Relaxed point defects in BaAl2Te4 (Cccm)

Each is one defect in a periodic cell, named by the atoms that it adds and removes. Nearby atoms may have rearranged, and its site needn't be the most stable one. Unless it was free, the lattice is the bulk crystal's, which may come from another functional.

One Te vacancy (Al16Ba8Te31, charge +2), relaxed in r2SCAN+rVV10:
55
Lattice="13.4396 0 0 6.7198 -12.0981 0 6.7198 0 -12.134" pbc="T T T"
Al 16.5 -8.72 -12.123
Te 18.367 -6.969 -12.129
Te 8.33 -1.121 -12.132
Te 14.973 -0.986 -12.132
Te 15.09 -9.099 -10.063
Te 21.848 -9.011 -10.116
Te 11.739 -3.032 -10.096
Te 18.409 -3.023 -10.103
Ba 6.696 -0.073 -9.063
Ba 10.155 -6.085 -9.049
Ba 16.76 -6.007 -9.025
Ba 13.482 -0.027 -9.044
Te 11.784 -9.129 -8.076
Te 18.478 -9.092 -8.131
Te 8.393 -3.075 -8.117
Te 15.125 -3.024 -8.08
Te 15.1 -11.142 -6.071
Te 21.821 -11.143 -6.066
Al 10.094 -9.166 -6.057
Al 16.814 -9.166 -6.079
Al 20.163 -9.07 -6.094
Te 8.434 -7.095 -6.089
Te 11.74 -5.076 -6.075
Te 18.459 -5.075 -6.068
Al 6.724 -3.099 -6.084
Al 13.443 -3.1 -6.056
Al 10.076 -3.001 -6.094
Te 5.071 -1.024 -6.055
Te 11.789 -1.025 -6.081
Al 13.445 -9.067 -6.04
Te 15.157 -7.092 -6.045
Al 16.797 -2.998 -6.04
Te 18.497 -9.126 -4.057
Te 8.396 -3.036 -4.056
Te 11.756 -9.112 -4.004
Te 15.107 -3.085 -4.02
Ba 16.881 -6.088 -3.084
Ba 10.043 -6.018 -3.109
Ba 13.414 -0.091 -3.077
Ba 6.769 -0.034 -3.095
Te 8.394 -9.131 -2.061
Te 15.137 -9.025 -2.034
Te 5.026 -3.041 -2.043
Te 11.698 -3.047 -2.037
Te 18.525 -11.181 -0.009
Al 16.845 -9.196 -0.005
Al 6.676 -9.085 -0.002
Al 14.097 -7.803 -0.011
Te 5.007 -7.088 -0.008
Te 8.423 -5.072 -0.005
Te 15.085 -5.143 -0.009
Al 6.681 -3.128 0
Al 13.33 -3.143 -0.001
Al 3.412 -2.989 -0.004
Al 10.021 -2.957 -0.006

One Te vacancy (Al16Ba8Te31, charge -2), relaxed in r2SCAN+rVV10:
55
Lattice="13.4396 0 0 6.7198 -12.0981 0 6.7198 0 -12.134" pbc="T T T"
Te 18.476 -10.98 -12.092
Te 11.775 -7.169 -12.075
Al 13.427 -3.09 -12.127
Te 8.351 -0.998 -12.125
Al 13.653 -9.279 -11.563
Al 16.592 -8.895 -11.583
Te 21.837 -9.066 -10.141
Te 11.752 -3.013 -10.095
Te 18.479 -3.037 -10.116
Ba 13.341 -11.982 -9.252
Ba 20.164 -12.079 -9.172
Ba 16.866 -6.171 -9.248
Ba 10.07 -6.056 -9.174
Te 18.474 -9.112 -8.151
Te 11.791 -9.021 -8.154
Te 15.12 -3.069 -8.115
Te 8.405 -2.983 -8.111
Te 15.053 -11.102 -6.144
Te 21.813 -11.106 -6.11
Al 10.091 -9.127 -6.133
Al 16.8 -9.146 -6.116
Al 13.437 -9 -6.098
Al 20.157 -9.025 -6.112
Te 8.44 -7.047 -6.099
Te 15.18 -7.042 -6.13
Te 11.689 -5.051 -6.071
Te 18.445 -5.058 -6.095
Al 6.724 -3.077 -6.09
Al 13.442 -3.1 -6.081
Al 16.793 -2.981 -6.089
Al 10.078 -2.947 -6.076
Te 5.075 -1.002 -6.082
Te 11.83 -0.995 -6.07
Te 11.741 -9.083 -4.087
Te 18.471 -9.081 -4.088
Te 8.39 -3.019 -4.052
Te 15.12 -3.033 -4.054
Ba 13.403 -12.058 -2.988
Ba 20.214 -12 -2.974
Ba 10.027 -6.16 -2.973
Ba 16.861 -6.093 -2.992
Te 11.756 -3.037 -2.063
Te 15.128 -9.074 -2.043
Te 5.044 -3.026 -2.037
Te 8.388 -9.076 -1.796
Te 18.339 -11.294 -0.117
Te 11.888 -6.869 -0.106
Al 16.847 -9.189 -0.023
Al 13.401 -8.955 -0.027
Te 8.43 -5.058 -0.001
Te 15.193 -5.028 -0.038
Al 13.426 -3.093 -0.03
Al 3.371 -2.951 0
Al 10.087 -2.975 -0.024
Te 8.339 -1.021 -0.018

One Te vacancy (Al16Ba8Te31, charge +1, atomic moments summing to 0.4 μB), relaxed in r2SCAN+rVV10:
55
Lattice="13.4396 0 0 6.7198 -12.0981 0 6.7198 0 -12.134" pbc="T T T"
Al 16.313 -8.408 -12.112
Te 18.397 -6.958 -12.126
Al 10.129 -2.919 -12.131
Te 8.286 -1.077 -12.127
Te 21.861 -9.044 -10.111
Te 18.423 -3.082 -10.112
Te 11.763 -2.965 -10.085
Te 15.033 -9.144 -10.033
Ba 10.17 -6.077 -9.068
Ba 16.733 -6.058 -9.059
Ba 6.672 -0.086 -9.074
Ba 13.512 0.001 -9.053
Te 11.77 -9.133 -8.072
Te 18.491 -9.111 -8.126
Te 8.404 -3.079 -8.117
Te 15.131 -3.034 -8.08
Te 15.099 -11.139 -6.096
Al 10.092 -9.165 -6.052
Al 16.818 -9.162 -6.084
Al 20.164 -9.061 -6.085
Te 8.441 -7.089 -6.095
Te 11.734 -5.088 -6.056
Te 18.452 -5.089 -6.092
Al 6.725 -3.117 -6.09
Al 13.443 -3.113 -6.058
Al 10.08 -3.011 -6.09
Te 11.793 -1.034 -6.086
Te 21.816 -11.142 -6.048
Al 13.443 -9.06 -6.047
Te 15.163 -7.088 -6.037
Al 16.8 -3.011 -6.042
Te 5.077 -1.036 -6.048
Te 18.492 -9.128 -4.058
Te 8.398 -3.053 -4.059
Te 11.76 -9.112 -4.01
Te 15.109 -3.086 -4.024
Ba 10.024 -6.074 -3.08
Ba 16.907 -6.078 -3.073
Ba 13.4 -0.093 -3.058
Ba 6.808 -0.01 -3.084
Te 8.359 -9.186 -2.068
Te 15.161 -9.061 -2.049
Te 11.717 -3.098 -2.032
Te 5.04 -2.974 -2.049
Te 18.496 -11.218 -0.007
Al 16.828 -9.223 -0.005
Al 6.657 -9.137 0.001
Al 14.124 -7.776 -0.022
Te 5.005 -7.122 -0.003
Te 8.363 -5.082 -0.011
Te 15.193 -5.125 -0.004
Al 13.379 -3.181 -0.001
Al 6.685 -3.066 -0.003
Al 10.025 -3.002 -0.01
Te 8.318 -0.973 -0.007

One Te vacancy (Al16Ba8Te31, charge -1, atomic moments summing to 0.4 μB), relaxed in r2SCAN+rVV10:
55
Lattice="13.4396 0 0 6.7198 -12.0981 0 6.7198 0 -12.134" pbc="T T T"
Te 18.449 -11.036 -12.113
Al 23.573 -9.148 -12.116
Al 20.107 -8.999 -12.128
Te 11.795 -7.114 -12.092
Al 13.432 -3.077 -12.125
Al 10.086 -2.969 -12.129
Te 8.353 -1.007 -12.118
Al 13.715 -9.105 -11.841
Al 16.522 -9.057 -11.842
Te 21.83 -9.066 -10.117
Te 11.753 -3.013 -10.096
Te 18.477 -3.033 -10.102
Ba 20.143 -12.085 -9.152
Ba 13.389 -12.038 -9.173
Ba 16.825 -6.116 -9.18
Ba 10.086 -6.048 -9.154
Te 18.455 -9.095 -8.136
Te 11.805 -9.039 -8.142
Te 8.409 -3.006 -8.104
Te 15.123 -3.037 -8.105
Te 15.064 -11.106 -6.117
Te 21.804 -11.102 -6.117
Al 10.096 -9.135 -6.119
Al 16.797 -9.141 -6.089
Al 13.443 -9.006 -6.081
Al 20.151 -9.02 -6.099
Te 8.448 -7.054 -6.106
Te 15.173 -7.041 -6.098
Te 11.698 -5.051 -6.071
Te 18.448 -5.056 -6.074
Al 6.727 -3.078 -6.079
Al 13.441 -3.096 -6.075
Al 10.079 -2.952 -6.067
Al 16.792 -2.981 -6.072
Te 5.071 -1.003 -6.063
Te 11.822 -0.997 -6.07
Te 11.753 -9.073 -4.074
Te 18.472 -9.09 -4.068
Te 8.39 -3.016 -4.043
Te 15.115 -3.041 -4.043
Ba 13.402 -12.064 -2.992
Ba 20.194 -12.06 -3.008
Ba 10.05 -6.103 -3.008
Ba 16.855 -6.088 -2.995
Te 8.389 -9.077 -2.042
Te 15.13 -9.086 -1.995
Te 5.043 -3.025 -2.029
Te 11.76 -3.036 -2.044
Te 18.523 -11.146 -0.03
Te 11.708 -7.012 -0.035
Te 15.175 -5.053 -0.023
Te 8.436 -5.048 0.001
Al 13.428 -3.097 -0.012
Al 10.087 -2.964 -0.011
Te 8.351 -0.997 -0.008

One Ba vacancy (Al16Ba7Te32, charge -2), relaxed in r2SCAN+rVV10:
55
Lattice="13.4396 0 0 6.7198 -12.0981 0 6.7198 0 -12.134" pbc="T T T"
Te 25.274 -11.117 -12.083
Al 16.776 -9.101 -12.099
Al 13.454 -9.049 -12.083
Al 16.828 -3 -12.102
Al 20.151 -3.048 -12.08
Te 8.332 -0.981 -12.076
Te 15.131 -9.091 -10.082
Te 21.847 -9.071 -10.14
Te 11.75 -3.01 -10.143
Te 18.466 -2.993 -10.081
Ba 20.154 -12.094 -9.098
Ba 10.079 -6.046 -9.09
Ba 16.799 -6.043 -9.107
Te 11.759 -9.094 -8.127
Te 18.48 -9.076 -8.068
Te 8.417 -2.991 -8.13
Te 15.143 -3.017 -8.067
Te 15.062 -11.121 -6.133
Te 21.802 -11.081 -6.056
Al 10.105 -9.101 -6.117
Al 13.435 -9.055 -6.126
Al 20.158 -9.009 -6.05
Te 15.161 -7.058 -6.066
Te 8.429 -7.031 -6.058
Te 11.738 -5.067 -6.067
Te 18.443 -5.04 -6.071
Al 13.447 -3.088 -6.06
Al 6.731 -3.044 -6.133
Al 10.061 -2.998 -6.114
Te 5.104 -0.979 -6.123
Te 11.801 -1.016 -6.052
Al 16.768 -9.174 -6.039
Al 16.838 -2.924 -6.029
Te 11.757 -9.064 -4.065
Te 8.399 -3.042 -4.065
Te 18.478 -9.07 -4.027
Te 15.11 -3.035 -4.026
Ba 6.729 -0.002 -3.091
Ba 10.088 -6.055 -3.043
Ba 16.803 -6.052 -3.04
Ba 13.449 -0.007 -2.994
Te 15.125 -9.077 -2.052
Te 5.046 -3.036 -2.053
Te 8.402 -9.064 -2.017
Te 11.77 -3.047 -2.018
Te 11.809 -11.074 -0.022
Al 16.833 -9.18 -0.039
Al 13.451 -9.004 -0.026
Te 4.993 -7.062 -0.009
Te 11.73 -7.032 -0.016
Te 8.435 -5.069 -0.024
Te 15.169 -5.037 -0.016
Al 6.713 -3.098 -0.024
Al 3.33 -2.92 -0.043
Te 8.357 -1.027 -0.018

One Ba vacancy (Al16Ba7Te32, charge -1, atomic moments summing to 0.6 μB), relaxed in r2SCAN+rVV10:
55
Lattice="13.4396 0 0 6.7198 -12.0981 0 6.7198 0 -12.134" pbc="T T T"
Te 25.268 -11.126 -12.067
Al 13.45 -9.061 -12.079
Al 16.784 -9.103 -12.103
Al 16.819 -3.005 -12.106
Al 20.158 -3.033 -12.105
Te 8.345 -0.974 -12.082
Te 15.132 -9.113 -10.081
Te 21.848 -9.067 -10.125
Te 11.76 -3.017 -10.131
Te 18.476 -3.001 -10.09
Ba 16.788 -6.053 -9.092
Ba 10.065 -6.045 -9.098
Ba 13.436 -0.003 -9.101
Te 11.758 -9.091 -8.132
Te 18.472 -9.062 -8.071
Te 8.421 -2.97 -8.138
Te 15.141 -3.02 -8.073
Te 15.061 -11.119 -6.131
Al 10.099 -9.113 -6.111
Al 13.438 -9.046 -6.131
Al 20.157 -9.007 -6.057
Te 15.158 -7.057 -6.069
Te 8.429 -7.033 -6.064
Te 11.739 -5.069 -6.068
Te 18.448 -5.036 -6.076
Al 13.45 -3.092 -6.055
Al 6.727 -3.04 -6.14
Al 10.064 -2.989 -6.117
Te 5.101 -0.969 -6.141
Te 21.799 -11.085 -6.047
Al 16.776 -9.17 -6.036
Al 16.836 -2.923 -6.045
Te 11.804 -1.017 -6.041
Te 11.756 -9.074 -4.065
Te 8.387 -3.036 -4.075
Te 18.481 -9.071 -4.026
Te 15.117 -3.026 -4.027
Ba 6.721 -0.012 -3.07
Ba 10.083 -6.056 -3.046
Ba 16.809 -6.049 -3.04
Ba 13.438 -0.001 -3.013
Te 5.045 -3.022 -2.05
Te 8.406 -9.064 -2.013
Te 15.127 -9.08 -2.048
Te 11.768 -3.045 -2.02
Te 11.814 -11.079 -0.029
Al 16.825 -9.177 -0.027
Al 13.456 -9.012 -0.01
Te 4.993 -7.069 -0.002
Te 11.733 -7.034 -0.022
Te 8.434 -5.072 -0.02
Te 15.168 -5.033 -0.008
Al 6.715 -3.091 -0.024
Al 3.342 -2.929 -0.02
Te 8.358 -1.022 -0.024

One Al vacancy (Al15Ba8Te32, charge -3), relaxed in r2SCAN+rVV10:
55
Lattice="13.4396 0 0 6.7198 -12.0981 0 6.7198 0 -12.134" pbc="T T T"
Al 23.707 -9.164 -12.127
Te 11.707 -7.04 -12.13
Te 15.02 -1.004 -12.132
Te 21.855 -9.093 -10.129
Te 11.738 -3.024 -10.1
Te 18.454 -3.017 -10.091
Te 15.184 -9.057 -10.01
Ba 13.424 -11.936 -9.26
Ba 10.097 -6.091 -9.213
Ba 20.151 -12.062 -9.126
Ba 16.76 -6.133 -9.145
Te 18.549 -9.064 -8.082
Te 11.766 -9.046 -8.088
Te 8.405 -2.994 -8.11
Te 15.123 -3.032 -8.081
Te 15.092 -11.12 -6.097
Te 21.816 -11.114 -6.053
Al 16.822 -9.149 -6.104
Al 13.481 -9.011 -6.093
Te 8.48 -7.041 -6.087
Te 11.71 -5.043 -6.082
Te 18.431 -5.043 -6.065
Al 6.721 -3.076 -6.094
Al 13.441 -3.077 -6.05
Al 10.079 -2.954 -6.081
Al 16.8 -2.953 -6.051
Te 5.097 -0.987 -6.096
Al 10.107 -9.143 -6.044
Al 20.196 -9.012 -6.047
Te 15.206 -7.041 -6.046
Te 11.814 -0.988 -6.031
Te 11.829 -9.07 -4.062
Te 18.473 -9.055 -4.057
Te 8.388 -3.026 -4.056
Te 15.113 -3 -4.028
Ba 13.442 -12.07 -3.014
Ba 10.049 -6.142 -2.995
Ba 20.145 -11.945 -2.879
Ba 16.833 -6.106 -2.922
Te 8.507 -9.092 -2.155
Te 15.155 -9.109 -2.001
Te 5.022 -3.035 -2.039
Te 11.741 -3.031 -2.049
Te 18.366 -11.311 -0.002
Te 11.784 -11.073 -0.003
Al 9.887 -9.127 -0.002
Al 13.448 -9.024 -0.004
Te 11.698 -7.076 -0.001
Te 8.452 -5.023 -0.007
Te 15.085 -5.031 -0.008
Al 6.694 -3.091 -0.002
Al 3.341 -3.006 -0.003
Al 13.394 -3.042 -0.002
Al 10.082 -2.921 -0.005
Te 1.662 -1.005 -0.001

One Al vacancy (Al15Ba8Te32, charge -2, atomic moments summing to 0.6 μB), relaxed in r2SCAN+rVV10:
55
Lattice="13.4396 0 0 6.7198 -12.0981 0 6.7198 0 -12.134" pbc="T T T"
Te 18.527 -11.088 -12.121
Al 23.642 -9.169 -12.124
Al 20.177 -9.02 -12.131
Te 11.734 -7.099 -12.068
Al 13.428 -3.089 -12.128
Al 10.078 -2.995 -12.132
Te 21.848 -9.097 -10.112
Te 15.099 -8.964 -10.143
Te 11.75 -3.02 -10.095
Te 18.467 -2.999 -10.104
Ba 13.41 -11.969 -9.25
Ba 10.089 -6.074 -9.177
Ba 20.158 -12.081 -9.12
Ba 16.784 -6.081 -9.129
Te 18.496 -9.071 -8.094
Te 11.758 -9.041 -8.084
Te 8.405 -2.987 -8.112
Te 15.122 -3.027 -8.082
Te 15.075 -11.098 -6.111
Te 21.799 -11.108 -6.06
Al 10.086 -9.138 -6.057
Al 16.806 -9.129 -6.081
Al 13.453 -8.997 -6.075
Al 20.166 -9.014 -6.063
Te 8.451 -7.044 -6.082
Te 11.708 -5.045 -6.075
Te 18.435 -5.043 -6.058
Al 6.722 -3.072 -6.092
Al 10.077 -2.955 -6.081
Al 16.801 -2.954 -6.053
Te 5.093 -0.984 -6.097
Te 15.181 -7.03 -6.027
Al 13.443 -3.081 -6.048
Te 11.81 -0.991 -6.043
Te 8.391 -3.022 -4.053
Te 11.778 -9.081 -4.045
Te 18.474 -9.073 -4.049
Te 15.123 -3.02 -4.026
Ba 13.446 -12.08 -3.019
Ba 10.047 -6.116 -3.002
Ba 20.144 -12.018 -2.93
Ba 16.858 -6.102 -2.923
Te 8.509 -9.143 -2.097
Te 11.76 -3.048 -2.051
Te 15.139 -9.095 -2.01
Te 5.041 -3.037 -2.034
Te 18.398 -11.259 -0.055
Al 9.991 -9.128 -0.001
Te 11.723 -7.059 -0.001
Te 8.456 -5.032 -0.006
Te 15.126 -5.044 0.001
Al 13.42 -3.06 -0.008
Al 10.09 -2.939 -0.017
Te 1.664 -1.008 -0.008
Te 8.331 -1.003 0

One interstitial Te atom (Al16Ba8Te33, charge -2), loosely relaxed in r2SCAN+rVV10:
57
Lattice="13.4396 0 0 6.7198 -12.0981 0 6.7198 0 -12.134" pbc="T T T"
Te 14.92 -1.266 -11.907
Al 13.375 -3.577 -11.492
Te 15.145 -9.123 -10.186
Te 21.87 -9.057 -10.162
Te 18.51 -2.988 -10.169
Te 11.3 -2.443 -9.965
Te 13.416 -5.455 -9.633
Ba 10.16 -5.898 -9.168
Ba 16.687 -5.947 -9.237
Ba 20.133 -11.983 -9.086
Ba 6.768 0.001 -9.107
Te 11.785 -9.074 -8.134
Te 18.499 -8.947 -8.127
Te 8.318 -3.017 -8.005
Te 15.291 -2.713 -7.97
Te 15.13 -11.075 -6.066
Te 21.784 -11.034 -6.091
Al 10.111 -9.112 -6.119
Al 16.817 -9.072 -6.103
Al 13.458 -9.02 -6.102
Al 20.182 -8.923 -6.104
Te 8.511 -6.995 -6.135
Te 15.148 -7.022 -6.078
Te 11.774 -4.925 -6.058
Al 13.513 -2.966 -6.061
Te 18.374 -4.991 -6.046
Al 6.696 -3.071 -5.965
Al 10.067 -2.913 -6.035
Te 11.787 -0.93 -6.045
Al 16.858 -2.818 -5.926
Te 5.176 -0.897 -5.93
Te 11.776 -9.168 -4.082
Te 18.501 -8.975 -4.079
Te 8.416 -3.077 -3.987
Te 15.134 -2.942 -3.96
Ba 10.294 -6.091 -3.161
Ba 20.137 -12.015 -3.085
Ba 16.749 -6.022 -3.042
Ba 6.775 -0.166 -2.887
Te 15.096 -9.195 -2.128
Te 8.407 -9.051 -2.083
Te 11.8 -2.925 -2.13
Te 5.219 -3.283 -1.738
Te 8.741 -5.128 -0.38
Te 4.883 -7.18 -0.165
Al 16.756 -9.247 -0.1
Al 10.101 -9.13 -0.071
Al 13.474 -9.07 -0.052
Al 6.707 -9.04 -0.051
Te 11.789 -7.09 -0.064
Al 10.124 -2.978 -0.099
Al 13.43 -3.006 -0.084
Te 1.578 -0.902 -0.145
Te 18.52 -11.164 -0.03
Te 11.804 -11.119 -0.03
Te 15.137 -4.981 -0.022
Al 3.32 -2.857 -0.025

One interstitial Te atom (Al16Ba8Te33, charge -1, atomic moments summing to 0.6 μB), loosely relaxed in r2SCAN+rVV10:
57
Lattice="13.4396 0 0 6.7198 -12.0981 0 6.7198 0 -12.134" pbc="T T T"
Te 14.944 -1.237 -11.924
Al 13.378 -3.461 -11.615
Te 15.138 -9.079 -10.173
Te 21.869 -9.052 -10.142
Te 18.503 -2.989 -10.141
Te 11.343 -2.474 -9.947
Te 13.419 -5.368 -9.702
Ba 16.771 -5.955 -9.188
Ba 10.086 -5.938 -9.169
Ba 13.479 -12.078 -9.087
Ba 20.132 -11.97 -9.075
Te 11.785 -9.07 -8.133
Te 18.492 -8.946 -8.118
Te 8.321 -3.019 -8.03
Te 15.248 -2.75 -7.995
Te 15.115 -11.08 -6.068
Te 21.79 -11.045 -6.082
Al 10.109 -9.114 -6.114
Al 16.814 -9.083 -6.093
Al 13.457 -9.015 -6.1
Al 20.179 -8.937 -6.095
Te 8.499 -7.003 -6.121
Te 15.153 -7.021 -6.09
Te 18.384 -5.015 -6.052
Te 11.781 -4.94 -6.121
Al 13.492 -2.959 -6.05
Al 10.065 -2.918 -6.061
Al 6.698 -3.08 -5.986
Te 5.146 -0.928 -5.954
Te 11.779 -0.93 -6.034
Al 16.846 -2.865 -5.945
Te 11.779 -9.165 -4.079
Te 18.5 -8.99 -4.07
Te 8.421 -3.08 -4.005
Te 15.124 -2.958 -3.97
Ba 10.297 -6.095 -3.18
Ba 20.143 -12.031 -3.068
Ba 16.744 -6.025 -3.053
Ba 6.773 -0.14 -2.914
Te 15.124 -9.18 -2.095
Te 8.425 -9.064 -2.083
Te 11.786 -2.956 -2.097
Te 5.189 -3.256 -1.77
Te 8.695 -5.142 -0.391
Te 4.932 -7.154 -0.163
Al 16.774 -9.228 -0.059
Al 10.107 -9.115 -0.06
Al 6.73 -9.05 -0.062
Te 11.787 -7.07 -0.056
Al 10.118 -2.994 -0.061
Al 13.427 -3.024 -0.056
Te 1.584 -0.924 -0.097
Te 18.531 -11.153 -0.015
Te 11.809 -11.106 -0.016
Al 13.476 -9.051 -0.04
Te 15.142 -4.997 -0.022
Al 3.319 -2.881 -0.006

One interstitial Ba atom (Al16Ba9Te32, charge +2), relaxed in r2SCAN+rVV10:
57
Lattice="13.4396 0 0 6.7198 -12.0981 0 6.7198 0 -12.134" pbc="T T T"
Al 23.498 -9.183 -12.127
Te 11.643 -7.033 -12.069
Te 15.218 -5.038 -12.077
Te 21.792 -9.166 -10.132
Te 15.168 -8.968 -10.133
Te 11.683 -3.088 -10.138
Te 18.497 -2.894 -10.13
Ba 13.433 -12.006 -9.134
Ba 9.474 -6.032 -9.135
Ba 13.432 -6.033 -9.129
Ba 17.389 -6.028 -9.134
Ba 13.424 -0.058 -9.131
Te 18.512 -9.161 -8.131
Te 11.7 -8.967 -8.126
Te 15.172 -3.088 -8.123
Te 8.363 -2.895 -8.134
Te 15.214 -7.024 -6.193
Te 11.65 -5.038 -6.191
Te 15.032 -11.075 -6.108
Te 21.85 -11.097 -6.107
Al 16.807 -9.171 -6.135
Al 20.145 -9.074 -6.063
Al 13.43 -8.975 -6.097
Al 13.43 -3.083 -6.1
Al 6.72 -2.994 -6.07
Al 10.054 -2.894 -6.129
Te 5.015 -0.972 -6.1
Te 11.824 -0.985 -6.101
Al 10.054 -9.068 -6.044
Te 8.349 -7.039 -6.006
Te 18.514 -5.027 -6.002
Al 16.81 -2.999 -6.036
Te 18.428 -9.115 -4.073
Te 11.776 -8.99 -4.063
Te 15.074 -3.085 -4.063
Te 8.423 -2.958 -4.073
Ba 13.38 -12.086 -3.066
Ba 20.206 -12.086 -3.06
Ba 16.795 -6.086 -3.062
Ba 10.069 -5.997 -3.062
Te 15.163 -9.123 -2.061
Te 8.375 -9.006 -2.067
Te 5.057 -3.085 -2.073
Te 11.713 -2.963 -2.061
Al 10.093 -9.075 -0.084
Al 13.447 -9.072 -0.071
Te 11.786 -7.045 -0.124
Te 15.079 -5.034 -0.131
Al 3.328 -3 -0.094
Al 13.415 -3.007 -0.063
Te 11.747 -11.098 -0.036
Te 18.564 -11.078 -0.025
Al 6.723 -8.976 -0.032
Al 6.699 -3.093 -0.033
Al 10.087 -2.888 0
Te 1.669 -0.98 -0.026
Te 8.3 -0.992 -0.023

One interstitial Al atom (Al17Ba8Te32, charge +3), relaxed in r2SCAN+rVV10:
57
Lattice="13.4396 0 0 6.7198 -12.0981 0 6.7198 0 -12.134" pbc="T T T"
Te 18.568 -11.107 -12.109
Te 25.325 -10.982 -12.073
Al 16.83 -9.145 -12.101
Al 20.178 -9.003 -12.082
Al 20.14 -3.107 -12.113
Al 16.882 -2.768 -12.061
Te 8.354 -1.024 -12.117
Al 13.579 -8.963 -12.014
Al 23.508 -9.152 -11.894
Te 11.917 -6.875 -11.747
Al 13.392 -4.967 -10.251
Te 11.707 -2.938 -10.234
Te 15.224 -9.052 -10.006
Te 21.775 -9.07 -9.971
Te 18.491 -3.008 -10.049
Ba 17.151 -6.201 -9.06
Ba 13.44 -12.034 -9.047
Ba 9.704 -6.079 -8.969
Ba 13.523 -0.017 -9.027
Te 14.89 -3.446 -8.263
Te 11.748 -9.032 -8.074
Te 8.402 -2.968 -8.106
Te 18.504 -9.232 -8.022
Te 4.935 -1.132 -6.179
Te 15.05 -11.137 -6.06
Al 13.446 -9.013 -6.066
Te 15.211 -7.079 -6.074
Te 18.534 -5.176 -6.05
Te 11.62 -5.145 -6.14
Al 13.32 -3.202 -6.081
Al 16.803 -3.218 -6.119
Al 6.708 -3.102 -6.09
Al 10.043 -2.994 -6.054
Te 11.807 -1.061 -6.078
Te 21.846 -11.179 -6.008
Al 10.096 -9.176 -6.037
Al 16.794 -9.195 -6.013
Al 20.153 -9.134 -5.981
Te 8.385 -7.134 -5.944
Te 15.074 -3.135 -4.155
Te 18.452 -9.159 -3.97
Te 11.788 -9.064 -4.018
Te 8.356 -3.04 -4.035
Ba 13.428 -12.027 -3.128
Ba 10.137 -6.097 -3.08
Ba 16.831 -6.11 -3.055
Ba 13.463 -0.028 -3.033
Te 4.986 -2.971 -2.174
Te 8.409 -9.056 -1.973
Te 11.723 -3.025 -1.999
Te 15.251 -9.041 -1.874
Al 6.708 -2.79 -0.263
Al 3.253 -3.03 -0.205
Te 15.132 -5.107 -0.054
Te 8.425 -4.895 -0.076
Te 11.731 -7.039 -0.032
Te 8.402 -0.841 -0.027

One interstitial Al atom (Al17Ba8Te32, charge +2, atomic moments summing to 0.4 μB), relaxed in r2SCAN+rVV10:
57
Lattice="13.4396 0 0 6.7198 -12.0981 0 6.7198 0 -12.134" pbc="T T T"
Te 18.532 -11.105 -12.101
Te 25.292 -11.042 -12.1
Al 16.805 -9.131 -12.112
Al 13.51 -8.991 -12.102
Al 20.165 -9.015 -12.109
Al 20.142 -3.11 -12.101
Te 8.368 -1.039 -12.092
Al 23.523 -9.13 -12.008
Te 11.787 -6.972 -11.991
Al 16.846 -2.843 -12.047
Te 11.763 -3.022 -10.169
Te 15.145 -8.999 -10.057
Te 21.804 -9.08 -10.04
Al 13.409 -5.223 -10.023
Te 18.491 -2.997 -10.042
Ba 13.433 -12.057 -9.064
Ba 20.211 -12.094 -9.041
Ba 9.796 -6.088 -9.01
Ba 17.057 -6.147 -9.037
Te 15.039 -3.209 -8.169
Te 11.758 -9.03 -8.089
Te 8.402 -2.991 -8.099
Te 18.503 -9.172 -8.05
Te 15.062 -11.12 -6.068
Al 10.094 -9.153 -6.054
Al 13.45 -9.006 -6.072
Te 15.197 -7.06 -6.09
Te 11.68 -5.106 -6.144
Al 6.721 -3.093 -6.072
Al 13.384 -3.144 -6.075
Al 16.797 -3.108 -6.087
Al 10.067 -2.987 -6.064
Te 5.004 -1.074 -6.107
Te 11.808 -1.033 -6.062
Te 21.84 -11.151 -6.029
Al 16.8 -9.17 -6.038
Al 20.157 -9.097 -6.008
Te 8.399 -7.102 -5.986
Te 18.499 -5.119 -6.043
Te 15.084 -3.106 -4.089
Te 11.782 -9.071 -4.035
Te 18.462 -9.143 -3.997
Te 8.388 -3.038 -4.032
Ba 13.432 -12.05 -3.097
Ba 10.138 -6.099 -3.085
Ba 16.811 -6.107 -3.062
Ba 13.465 -0.03 -3.026
Te 5 -3.009 -2.118
Te 8.416 -9.069 -2.014
Te 11.72 -3.033 -1.98
Te 15.188 -9.066 -1.946
Al 6.706 -2.896 -0.176
Al 3.293 -3.046 -0.125
Te 11.722 -7.041 -0.017
Te 15.13 -5.108 -0.038
Te 8.394 -4.974 -0.021
Te 8.376 -0.908 -0.001

Te in place of one Ba atom (Al16Ba7Te33, charge +2), relaxed in r2SCAN+rVV10:
56
Lattice="13.4396 0 0 6.7198 -12.0981 0 6.7198 0 -12.134" pbc="T T T"
Al 20.157 -9.07 -12.122
Al 13.436 -9.048 -12.118
Te 11.731 -7.08 -12.121
Te 18.363 -7.147 -12.112
Te 15.222 -4.989 -12.131
Te 21.871 -5.027 -12.101
Al 13.441 -3.054 -12.127
Al 20.152 -3.066 -12.076
Al 23.517 -9.158 -12.025
Al 10.082 -2.949 -12.01
Te 25.282 -11.164 -11.901
Te 8.313 -0.944 -11.887
Te 15.083 -9.292 -10.064
Te 21.799 -9.043 -10.059
Te 11.805 -3.052 -10.052
Te 18.49 -2.806 -10.05
Te 13.489 -12.051 -9.067
Ba 20.162 -12.089 -9.108
Ba 10.09 -6.054 -9.119
Ba 16.825 -6.02 -9.091
Te 11.797 -9.313 -8.159
Te 18.534 -9.05 -8.164
Te 8.365 -2.785 -8.164
Te 15.099 -3.035 -8.146
Te 15.049 -11.15 -6.323
Te 5.139 -0.933 -6.295
Al 16.807 -9.125 -6.211
Al 16.813 -2.945 -6.182
Al 10.099 -9.274 -6.07
Al 20.165 -9.06 -6.091
Al 13.434 -9.029 -6.105
Te 8.512 -7.132 -6.101
Te 15.135 -7.062 -6.105
Te 11.66 -4.965 -6.116
Te 18.46 -5.03 -6.08
Al 6.726 -3.066 -6.107
Al 13.438 -3.031 -6.092
Al 10.057 -2.836 -6.075
Te 21.773 -11.174 -6.034
Te 11.815 -0.926 -6.032
Te 11.793 -9.095 -4.065
Te 18.406 -9.116 -4.113
Te 8.366 -3.021 -4.067
Te 15.176 -2.948 -4.104
Ba 10.1 -6.058 -3.052
Ba 6.728 -0.009 -3.104
Ba 16.781 -6.043 -3.042
Ba 13.426 -0.006 -2.949
Te 8.361 -9.099 -2.025
Te 15.18 -9.147 -1.978
Te 4.974 -2.972 -1.975
Te 11.812 -3.044 -2.002
Te 11.826 -11.18 -0.043
Al 10.059 -9.277 -0.022
Al 10.101 -2.864 -0.003
Te 8.337 -0.951 -0.037
